Relaxed structures: amorphous W80N20

A learned potential made each cell by melting and quenching, and DFT then relaxed it at 0 K.

A cell of the glass, with its volume free (20 N and 80 W atoms), relaxed in r2SCAN:
100
Lattice="11.3289 0 0 0 11.3289 0 0 0 11.3289" pbc="T T T"
W 4.169 0.556 0.124
N 2.864 7.968 0.053
N 6.277 6.572 0.172
W 0.987 4.889 0.422
N 2.626 10.744 0.445
W 9.155 2.665 0.702
W 6.273 10.034 0.793
W 9.373 7.868 0.882
W 7.706 5.334 0.963
W 6.183 2.728 1.073
W 3.122 3.192 1.215
W 3.083 6.281 1.152
W 10.863 0.253 1.312
W 1.471 9.654 1.472
N 9.727 9.716 1.577
N 4.792 10.858 1.712
N 9.227 0.908 2.04
W 6.497 7.596 1.976
W 10.323 5.109 2.075
N 4.905 6.155 2.217
W 0.637 2.767 2.29
N 2.438 1.638 2.484
W 0.572 7.17 2.466
W 4.629 1.277 2.716
N 9.984 3.188 2.662
W 8.022 9.801 2.781
W 7.517 1.088 2.906
W 4.878 4.287 2.858
W 7.992 3.618 3.107
N 2.572 7.001 3.074
N 2.792 9.99 3.109
W 4.881 9.623 3.27
W 1.246 0.181 3.367
W 1.911 4.97 3.441
W 8.944 6.878 3.47
W 10.574 9.271 3.512
N 6.813 6.73 3.724
W 10.235 1.396 3.99
W 4.396 6.993 4.01
W 2.735 2.579 4.297
W 2.103 8.642 4.372
W 6.789 5.126 4.828
W 7.11 8.358 4.823
W 3.451 11.144 4.84
W 5.331 2.53 4.917
W 6.318 11.169 4.923
W 0.057 6.449 5.015
W 9.388 4.872 5.349
W 8.874 10.713 5.358
N 10.053 2.928 5.52
N 1.84 5.527 5.531
W 7.953 2.23 5.585
W 3.888 4.897 5.602
W 0.686 3.689 5.713
W 0.281 10.221 5.907
W 4.803 9.103 6.012
W 9.561 7.969 6.204
W 1.802 1.063 6.372
N 1.566 8.655 6.426
W 5.852 6.641 6.746
W 2.96 7.16 6.737
W 10.345 1.238 6.812
W 4.952 0.803 7.008
W 6.333 3.598 7.168
W 3.394 3.006 7.293
W 8.202 5.784 7.427
W 7.235 9.287 7.356
W 2.821 10.049 7.449
N 10.857 6.905 7.467
W 9.32 3.4 7.921
W 7.523 0.986 7.964
W 9.612 10.211 8.057
W 0.735 2.807 8.242
W 0.602 8.508 8.265
W 4.601 5.214 8.478
W 4.855 8.227 8.578
W 0.337 5.592 8.745
W 0.628 11.271 8.685
W 2.924 1.085 9.043
W 9.563 7.623 9.157
W 5.212 10.759 9.274
W 5.315 2.376 9.436
W 2.656 6.689 9.608
W 7.126 6.691 9.645
W 9.771 1.275 9.657
W 7.352 3.836 9.821
W 2.79 3.931 9.854
W 7.525 9.446 9.921
N 9.364 3.325 10.038
N 0.647 3.858 10.033
W 2.541 9.591 10.141
N 8.919 10.846 10.091
W 9.627 5.303 10.565
W 10.634 9.838 10.638
W 7.221 0.87 10.789
W 0.742 2.039 10.937
N 2.747 1.959 10.905
W 4.916 7.983 11.033
W 0.46 7.478 11.107
W 5.107 4.908 11.168

A cell of the glass, with its volume free (20 N and 80 W atoms), relaxed in r2SCAN:
100
Lattice="11.3245 0 0 0 11.3245 0 0 0 11.3245" pbc="T T T"
W 7.148 2.786 0.099
W 5.392 0.156 0.22
W 7.559 6.152 0.574
W 2.639 10.074 0.609
W 0.203 3.356 0.667
W 0.069 8.309 0.667
W 4.296 3.07 0.902
N 2.16 3.731 0.999
W 4.969 8.422 1.027
N 8.257 9.833 0.995
W 0.26 0.051 1.187
W 10.177 5.706 1.22
W 8.59 0.499 1.337
N 10.278 1.796 1.428
W 1.605 5.758 1.369
N 5.473 6.35 1.492
W 8.842 8.053 1.727
W 3.263 0.946 1.88
W 8.854 3.426 2.094
W 6.276 1.453 2.343
W 6.372 4.413 2.287
N 1.409 1.305 2.544
W 6.875 9.933 2.491
W 1.777 8.613 2.63
W 4.024 5.359 2.848
N 2.725 6.864 2.797
W 2.1 3.277 3.074
W 6.395 7.304 3.13
W 4.336 10.185 3.054
W 10.522 9.974 3.154
W 10.873 7.226 3.327
W 10.923 1.463 3.478
W 11.043 4.435 3.511
W 8.411 5.727 3.741
W 1.745 10.905 3.714
W 4.674 2.875 3.841
N 9.134 2.268 4.05
W 8.271 0.385 4.074
W 3.88 7.829 4.302
W 7.322 3.013 4.512
W 1.674 5.981 4.486
W 8.738 8.548 4.543
W 5.655 0.344 4.84
W 5.623 5.513 5.03
W 6.272 9.017 5.392
W 3.243 1.305 5.471
N 11.146 1.319 5.521
W 1.033 8.742 5.468
W 3.334 4.287 5.576
W 10.383 5.935 5.604
W 0.846 3.188 5.742
N 1.944 10.775 5.726
W 9.967 10.845 5.793
W 3.711 9.873 6
W 9.583 2.545 6.186
W 7.657 4.717 6.474
N 9.199 9.104 6.515
W 5.523 2.696 6.559
W 7.436 0.755 6.711
W 3.352 7.013 6.724
W 0.95 0.579 7.051
W 8.562 7.221 7.144
N 6.741 8.288 7.191
W 0.513 7.133 7.49
W 1.65 4.834 7.667
N 4.079 9.72 7.803
W 2.931 2.512 7.859
W 5.238 0.19 8.001
W 9.983 4.913 7.99
W 10.671 9.361 8.042
N 6.439 3.795 8.05
W 4.546 4.808 8.068
W 7.873 9.811 8.084
W 9.739 0.535 8.306
W 5.53 7.195 8.423
W 8.239 2.814 8.595
N 1.657 1.345 8.824
W 0.125 2.827 9.004
W 7.167 5.324 9.282
N 6.194 10.131 9.263
W 2.93 6.622 9.36
W 5.266 2.615 9.556
W 1.456 8.699 9.664
W 7.373 0.549 9.804
W 9.385 7.221 9.765
W 4.275 9.349 9.808
W 0.662 11.286 9.819
N 2.533 10.382 9.851
N 10.743 8.684 10.018
W 0.401 5.609 10.1
N 7.326 7.185 10.078
W 2.626 3.96 10.319
N 4.612 7.355 10.337
W 3.196 1.127 10.351
W 9.312 4.318 10.536
W 9.817 1.672 10.705
W 9.466 10.089 10.665
W 7.063 9.047 10.826
W 4.938 5.385 11.029
N 1.529 7.055 11.018

A cell of the glass, with its volume free (20 N and 80 W atoms), relaxed in r2SCAN:
100
Lattice="11.3238 0 0 0 11.3238 0 0 0 11.3238" pbc="T T T"
W 9.244 9.554 0.061
W 9.217 4.661 0.163
W 4.991 8.547 0.259
W 0.586 0.54 0.601
W 4.134 3.878 0.835
N 9.313 6.625 0.765
W 7.494 0.721 0.983
W 9.633 2.184 1.119
W 0.745 3.519 1.109
N 1.482 5.445 1.294
W 0.217 8.984 1.316
W 5.2 10.84 1.35
W 2.665 9.718 1.392
W 7.224 3.609 1.548
W 2.933 6.838 1.585
W 2.929 1.263 1.662
W 5.766 6.192 1.788
W 11.094 6.463 1.835
W 7.337 9.037 1.888
W 9.684 11.064 2.258
W 8.412 6.39 2.501
N 3.848 2.784 2.596
W 5.661 1.791 2.654
W 9.997 4.142 2.923
W 0.199 1.843 3.145
W 4.673 8.699 3.062
W 1.518 4.895 3.365
W 9.727 8.812 3.458
W 1.031 10.685 3.533
W 4.717 4.319 3.577
W 1.545 7.909 3.558
W 8.467 1.913 3.692
W 3.728 11.078 3.728
W 7.005 10.828 3.91
W 2.457 2.326 4.175
W 7.307 4.572 4.15
W 6.817 7.582 4.297
N 5.34 0.737 4.452
N 8.402 6.264 4.583
W 10.772 6.3 4.611
W 3.989 6.848 4.575
N 9.034 3.599 4.73
N 2.948 4.309 4.726
N 5.688 5.73 4.87
W 10.1 0.154 4.988
W 6.088 2.399 5.319
W 10.985 3.261 5.379
N 9.975 7.935 5.477
W 3.12 9.278 5.482
W 0.287 9.113 5.684
W 8.629 9.365 5.901
W 1.705 5.41 6.027
N 6.84 10.405 6.04
W 1.52 0.787 6.056
W 4.272 0.505 6.243
W 3.685 3.272 6.399
W 5.778 8.697 6.406
W 7.858 0.701 6.479
W 8.526 6.623 6.555
W 8.342 3.729 6.757
W 5.926 5.193 6.814
N 1.907 8.38 6.878
N 4.25 10.036 7.102
N 3.774 5.14 7.176
W 10.802 5.04 7.344
W 10.161 1.898 7.618
W 3.388 7.041 7.572
W 10.357 10.515 7.686
W 1.429 3.165 7.858
N 8.066 2.055 7.961
W 6.018 2.588 7.953
W 2.221 10.119 7.954
N 9.918 6.779 8.216
W 0.538 7.855 8.203
N 6.63 8.965 8.345
W 3.583 1.459 8.529
W 6.302 6.963 8.716
W 8.69 8.418 8.746
W 4.589 9.152 8.948
W 0.943 0.879 9.033
N 0.521 4.563 8.997
W 8.463 5.416 9.006
W 3.995 4.213 9.068
N 8.805 10.322 9.33
N 0.866 6.78 9.864
W 8.078 2.512 9.984
W 10.937 3.148 10.068
W 0.52 9.832 10.124
W 9.817 0.491 10.206
W 6.805 10.117 10.216
N 6.974 0.788 10.255
W 2.412 8.076 10.328
W 6.329 4.519 10.503
W 1.802 5.159 10.485
W 4.414 6.357 10.482
W 10.367 7.221 10.542
W 3.303 10.982 10.508
W 2.414 2.405 10.663
W 5.302 1.841 10.864
W 7.495 7.13 11.232

A cell of the glass, with its volume free (20 N and 80 W atoms), relaxed in r2SCAN:
100
Lattice="11.2968 0 0 0 11.2968 0 0 0 11.2968" pbc="T T T"
W 4.76 3.699 0.017
W 4.342 7.792 0.175
W 3.339 1.586 0.263
N 4.102 5.666 0.324
W 8.287 9.603 0.288
W 6.163 0.895 0.626
W 0.359 3.357 0.623
N 7.766 2.148 0.739
W 0.001 9.591 0.686
N 10.213 6.11 0.872
W 10.242 0.644 1.223
W 5.934 5.758 1.429
W 2.394 5.511 1.496
N 7.846 4.748 1.599
N 6.676 10.469 1.564
W 2.112 8.583 1.69
W 1.742 0.341 1.811
W 8.438 6.741 1.779
W 4.436 10.152 1.942
W 6.605 3.115 2.014
W 9.335 3.185 1.967
N 9.537 10.204 1.965
W 6.445 8.493 2.16
W 11.237 7.071 2.294
W 4.41 1.804 2.78
N 9.252 1.395 2.858
W 2.201 3.349 2.89
N 2.056 6.895 2.854
W 4.106 7.43 3.017
N 3.445 0.031 3.284
W 0.052 1.833 3.295
W 4.591 4.641 3.345
W 9.071 8.805 3.26
W 0.037 10.176 3.265
W 7.038 0.059 3.415
W 10.903 4.681 3.665
W 7.939 4.871 3.794
W 2.477 9.653 4.117
N 0.112 6.572 4.431
W 6.267 6.867 4.437
W 2.421 1.15 4.679
W 2.1 5.888 4.684
W 6.262 2.692 4.754
W 4.985 10.938 4.767
W 9.285 1.355 4.915
N 9.411 5.214 5.049
N 9.125 8.663 5.238
N 5.195 4.521 5.272
W 7.079 9.274 5.338
N 2.114 7.951 5.37
W 0.085 8.445 5.422
W 3.341 3.466 5.506
W 0.305 0.047 5.633
W 0.508 3.111 5.613
W 4.225 8.233 5.718
W 8.499 6.869 6.081
W 9.135 3.562 6.294
W 10.954 5.697 6.372
W 7.292 0.908 6.528
W 2.861 10.391 6.633
W 4.523 1.379 6.669
W 6.722 4.724 6.688
W 9.607 10.073 6.698
W 4.208 5.701 6.759
N 6.263 2.656 6.941
N 7.591 10.255 7.25
W 1.898 7.362 7.359
W 1.689 1.755 7.465
W 1.795 4.609 7.467
W 6.164 7.323 7.566
W 5.567 10.156 7.556
W 10.169 1.223 7.785
W 10.619 7.955 8.076
W 4.24 3.478 8.247
W 0.952 10.176 8.29
W 8.801 5.876 8.526
W 7.883 3.043 8.609
W 10.715 3.497 8.704
W 8.062 8.712 8.664
W 3.78 8.559 8.781
W 3.28 0.347 8.886
W 7.835 0.048 9.124
W 5.646 1.338 9.321
W 6.159 5.211 9.309
W 0.409 5.725 9.46
N 5.094 7.027 9.542
N 5.929 3.273 9.63
W 3.302 5.8 9.69
W 10.167 10.317 9.752
W 2.174 3.245 9.863
W 1.416 8.047 10.143
W 0.642 1.063 10.229
W 5.76 9.86 10.408
N 4.526 0.206 10.643
W 9.1 1.939 10.584
W 7.033 7.325 10.692
W 9.926 7.544 10.69
W 9.118 4.864 10.923
W 2.727 10.167 10.922
N 1.548 4.979 10.969

A cell of the glass, with its volume free (20 N and 80 W atoms), relaxed in r2SCAN:
100
Lattice="11.2913 0 0 0 11.2913 0 0 0 11.2913" pbc="T T T"
W 9.364 5.738 0.224
N 2.731 7.525 0.252
W 7.382 7.741 0.426
N 5.297 8.013 0.527
W 10.157 8.426 0.515
W 8.434 1.879 0.717
W 6.647 4.984 0.702
W 1.528 9.122 0.777
W 10.586 11.066 1.053
W 1.709 4.178 1.212
W 6.199 11.2 1.231
W 4.204 9.492 1.341
N 8.292 11.246 1.491
N 10.36 6.773 1.809
W 3.439 1.654 1.879
W 10.752 2.246 2.035
W 6.119 2.753 1.951
W 4.107 4.676 2.205
W 2.459 6.793 2.204
W 5.287 7.189 2.45
W 1.607 11.166 2.472
W 8.617 3.822 2.584
W 8.45 6.686 2.614
W 8.647 9.601 2.657
W 0.042 8.457 2.826
N 7.093 8.255 2.853
N 2.752 3.319 2.99
W 11.02 5.486 3.104
W 5.357 0.911 3.52
W 8.048 0.903 3.477
W 6.291 5.031 3.606
W 2.933 9.086 3.655
W 5.774 9.641 3.674
W 10.55 0.241 3.875
W 1.396 2.135 3.945
N 10.142 9.553 4.171
W 2.126 4.841 4.377
W 4.232 3.084 4.603
W 10.031 2.838 4.782
W 4.191 6.395 4.847
W 8.666 5.218 4.946
W 1.439 7.22 4.931
W 7.01 7.458 4.899
W 7.102 2.945 4.957
W 9.988 7.603 4.964
N 0.573 3.707 5.084
N 4.13 9.864 5.053
W 2.768 0.253 5.248
N 4.529 1.166 5.371
N 6.687 9.421 5.525
W 0.598 9.64 5.486
W 8.596 10.008 5.505
W 5.939 11.209 6.122
N 5.535 3.438 6.172
W 11.086 5.267 6.206
N 5.327 7.309 6.339
W 0.15 0.8 6.373
W 8.677 1.26 6.462
W 3.27 8.627 6.522
W 1.771 2.975 6.616
W 6.287 5.383 6.59
N 2.215 1.054 7.065
W 8.811 6.964 7.095
W 3.973 4.163 7.254
W 8.626 4.071 7.403
W 6.656 8.546 7.423
W 2.067 6.037 7.479
W 0.358 8.017 7.536
W 6.54 2.405 7.639
W 9.896 10.107 7.728
W 1.769 10.504 7.94
N 5.31 0.8 8.05
W 10.835 2.926 8.178
W 4.586 6.868 8.278
N 11.069 0.405 8.38
W 4.492 10.281 8.391
W 7.319 10.979 8.439
W 3.329 1.567 8.853
W 10.389 5.567 8.922
N 3.78 3.564 9.132
W 5.781 4.392 9.385
W 7.344 6.4 9.374
W 9.25 8.218 9.389
W 9.462 1.166 9.509
W 1.826 4.119 9.484
N 2.817 6.187 9.467
W 2.615 8.36 9.547
N 1.911 0.34 9.777
W 8.287 3.625 9.929
W 0.185 10.319 10.018
W 5.874 9.119 10.116
W 6.112 1.323 10.242
N 10.618 6.975 10.401
W 1.184 6.331 10.84
W 8.355 10.477 10.804
W 3.674 0 10.916
W 4.392 6.324 11.028
W 4.072 3.166 11.103
W 10.787 3.585 11.103
W 1.323 1.619 11.152

A cell of the glass, with its volume free (20 N and 80 W atoms), relaxed in r2SCAN:
100
Lattice="11.3661 0 0 0 11.3661 0 0 0 11.3661" pbc="T T T"
W 9.212 7.774 0.249
W 6.407 8.385 0.426
W 6.458 0.265 0.639
W 10.36 2.954 0.697
W 5.843 3.514 0.689
W 8.421 5.086 0.729
W 3.464 7.607 0.741
W 9.356 0.492 0.776
W 0.586 7.84 0.824
W 3.31 4.591 0.968
N 1.945 6.216 0.984
W 11.268 5.291 1.118
W 0.831 0.917 1.266
W 3.838 1.388 1.277
W 2.238 9.983 1.477
N 5.226 7.68 1.808
W 7.783 9.849 2.145
W 10.443 9.868 2.121
W 7.857 2.165 2.268
N 5.58 2.358 2.291
N 7.658 4.186 2.282
W 1.418 3.209 2.494
W 4.8 9.651 2.49
W 9.587 6.996 2.691
W 2.01 5.896 3.034
W 9.704 4.171 3.068
W 4.592 6.429 3.165
W 10.607 1.656 3.252
W 4.16 3.429 3.276
W 5.779 0.687 3.424
W 2.918 0.711 3.602
W 0.494 8.043 3.614
N 5.555 4.783 3.698
W 7.408 5.581 3.745
N 8.192 7.49 4.11
W 0.486 10.857 4.057
W 8.755 0.206 4.225
N 7.239 1.701 4.322
N 2.568 2.71 4.335
W 2.734 9.243 4.252
W 0.14 5.416 4.712
W 9.577 8.989 4.705
W 6.991 9.649 4.726
N 10.364 3.345 4.846
W 5.049 7.848 5.236
W 0.784 2.421 5.275
W 8.286 3.079 5.299
W 2.635 6.931 5.438
N 10.88 7.316 5.366
W 4.621 10.622 5.359
N 7.763 5.113 5.605
W 5.658 4.368 5.698
W 4.08 1.99 5.845
W 2.619 4.307 5.809
N 8.899 1.146 6.051
W 7.52 7.268 6.062
W 2.135 11.299 6.112
W 6.76 0.669 6.255
W 0.483 8.975 6.32
W 10.672 0.005 6.414
N 1.253 5.699 6.606
W 9.936 6.986 7.066
W 3.172 8.96 7.198
W 4.979 6.211 7.422
W 5.968 9.282 7.401
W 8.144 4.946 7.529
W 8.628 9.402 7.453
W 1.587 1.988 7.781
W 8.99 2.027 7.834
W 6.239 2.709 7.818
N 10.097 5.143 7.939
W 4.147 0.354 8.088
N 10.889 2.703 8.138
W 3.686 3.545 8.145
W 0.638 4.402 8.059
W 2.473 6.525 8.145
N 1.292 8.484 8.218
W 1.056 10.667 8.49
N 7.969 3.431 8.932
W 6.706 0.238 9.043
W 9.653 11.196 9.031
W 7.617 7.451 9.147
N 5.164 10.181 9.059
W 10.735 8.339 9.169
N 5.779 6.38 9.288
W 4.735 8.095 9.499
W 11.166 1.673 9.863
W 10.202 5.857 9.853
W 7.031 4.863 9.97
W 4.299 5.182 10.068
W 2.198 8.839 10.076
W 4.769 2.158 10.221
W 1.463 5.758 10.334
W 2.322 0.484 10.436
W 8.104 9.852 10.43
W 8.025 2.193 10.595
W 1.721 3.138 10.88
W 4.467 10.399 10.924
W 11.326 10.283 11.008
N 7.48 6.712 11.159
